Relaxed crystal structures

MgInAlS4 (I-4), relaxed in r2SCAN:
{"group": "I-4", "cell": {"a": 5.725, "c": 10.301}, "sites": [["Mg", "2a", 0, 0, 0], ["In", "2b", 0, 0, 0.5], ["Al", "2c", 0, 0.5, 0.25], ["S", "8g", 0.2367, 0.2607, 0.1368]]}

Au2ScInS4 (P2/m), relaxed in r2SCAN:
{"group": "P2/m", "cell": {"a": 6.706, "b": 3.827, "c": 7.607, "beta": 105.87}, "sites": [["In", "1a", 0, 0, 0], ["Sc", "1e", 0.5, 0.5, 0], ["Au", "1g", 0.5, 0, 0.5], ["Au", "1f", 0, 0.5, 0.5], ["S", "2m", 0.3966, 0, 0.1868], ["S", "2n", 0.8885, 0.5, 0.1873]]}

NaZn2InS4 (R-3m), relaxed in r2SCAN:
{"group": "R-3m", "cell": {"a": 3.815, "c": 38.931}, "sites": [["In", "3a", 0, 0, 0], ["Na", "3b", 0, 0, 0.5], ["Zn", "6c", 0, 0, 0.2376], ["S", "6c", 0, 0, 0.2972], ["S", "6c", 0, 0, 0.118]]}

Au2InGaS4 (P2/m), relaxed in r2SCAN:
{"group": "P2/m", "cell": {"a": 6.519, "b": 3.743, "c": 7.558, "beta": 106.7}, "sites": [["In", "1a", 0, 0, 0], ["Ga", "1e", 0.5, 0.5, 0], ["Au", "1g", 0.5, 0, 0.5], ["Au", "1f", 0, 0.5, 0.5], ["S", "2m", 0.4071, 0, 0.1824], ["S", "2n", 0.8785, 0.5, 0.1845]]}

TlAu2InS4 (P2/m), relaxed in r2SCAN:
{"group": "P2/m", "cell": {"a": 6.902, "b": 3.928, "c": 7.642, "beta": 106.23}, "sites": [["In", "1a", 0, 0, 0], ["Tl", "1e", 0.5, 0.5, 0], ["Au", "1g", 0.5, 0, 0.5], ["Au", "1f", 0, 0.5, 0.5], ["S", "2m", 0.3839, 0, 0.1901], ["S", "2n", 0.9009, 0.5, 0.1882]]}
